Relaxed crystal structures

ScV15O24 (P1), relaxed in r2SCAN+U:
{"group": "P1", "cell": {"a": 5.464, "b": 9.024, "c": 9.035, "alpha": 67.65, "beta": 84.92, "gamma": 84.82}, "sites": [["Sc", "1a", 0.0002, -0.0011, -0.0001], ["V", "1a", 0.0054, 0.5059, 0.5022], ["V", "1a", 0.0117, 0.2528, 0.2508], ["V", "1a", 0.0132, 0.7509, 0.751], ["V", "1a", 0.4051, 0.104, 0.1065], ["V", "1a", 0.4132, 0.8499, 0.8525], ["V", "1a", 0.4051, 0.3514, 0.355], ["V", "1a", 0.4028, 0.6031, 0.6056], ["V", "1a", 0.5086, 0.2521, 0.756], ["V", "1a", 0.5111, 0.5021, 0.0026], ["V", "1a", 0.5034, 0.7522, 0.2584], ["V", "1a", 0.5085, 0.0025, 0.5035], ["V", "1a", 0.9041, 0.5996, 0.1042], ["V", "1a", 0.9055, 0.1066, 0.5992], ["V", "1a", 0.905, 0.3586, 0.8514], ["V", "1a", 0.9009, 0.8549, 0.3582], ["O", "1a", 0.0585, 0.7944, 0.955], ["O", "1a", 0.0542, 0.2126, 0.0522], ["O", "1a", 0.0518, 0.3029, 0.4535], ["O", "1a", 0.0497, 0.7098, 0.5535], ["O", "1a", 0.2135, 0.4004, 0.7032], ["O", "1a", 0.1984, 0.4551, 0.156], ["O", "1a", 0.1986, 0.9554, 0.6559], ["O", "1a", 0.214, 0.9024, 0.2098], ["O", "1a", 0.3725, 0.0541, 0.901], ["O", "1a", 0.3582, 0.5535, 0.404], ["O", "1a", 0.3658, 0.6446, 0.8036], ["O", "1a", 0.3632, 0.1476, 0.3068], ["O", "1a", 0.5521, 0.3042, 0.9624], ["O", "1a", 0.5534, 0.2033, 0.5521], ["O", "1a", 0.5477, 0.8019, 0.4645], ["O", "1a", 0.552, 0.706, 0.0533], ["O", "1a", 0.6982, 0.4041, 0.2067], ["O", "1a", 0.7131, 0.4555, 0.6495], ["O", "1a", 0.703, 0.9045, 0.7065], ["O", "1a", 0.7038, 0.9521, 0.1587], ["O", "1a", 0.8582, 0.6542, 0.3061], ["O", "1a", 0.8629, 0.0549, 0.3962], ["O", "1a", 0.864, 0.5552, 0.8955], ["O", "1a", 0.8592, 0.161, 0.7975]]}

Ga2V4O11 (P-1), relaxed in r2SCAN+U:
{"group": "P-1", "cell": {"a": 5.474, "b": 6.91, "c": 9.543, "alpha": 89.14, "beta": 80.17, "gamma": 72.58}, "sites": [["V", "2i", 0.1794, 0.2959, 0.0712], ["V", "2i", 0.198, 0.7929, 0.0622], ["Ga", "2i", 0.2447, 0.3527, 0.4161], ["V", "2i", 0.2346, 0.8569, 0.4189], ["Ga", "2i", 0.2825, 0.9406, 0.7573], ["V", "2i", 0.2974, 0.4254, 0.7454], ["O", "2i", 0.0115, 0.5921, 0.1099], ["O", "2i", 0.0721, 0.9131, 0.2451], ["O", "2i", 0.0969, 0.1398, 0.472], ["O", "2i", 0.1191, 0.4853, 0.6094], ["O", "2i", 0.1816, 0.7045, 0.8565], ["O", "2i", 0.2075, 0.0457, 0.9683], ["O", "2i", 0.3382, 0.2363, 0.2101], ["O", "2i", 0.3711, 0.5738, 0.3474], ["O", "2i", 0.4006, 0.8038, 0.575], ["O", "2i", 0.4369, 0.148, 0.7019], ["O", "2i", 0.4777, 0.3238, 0.9348]]}
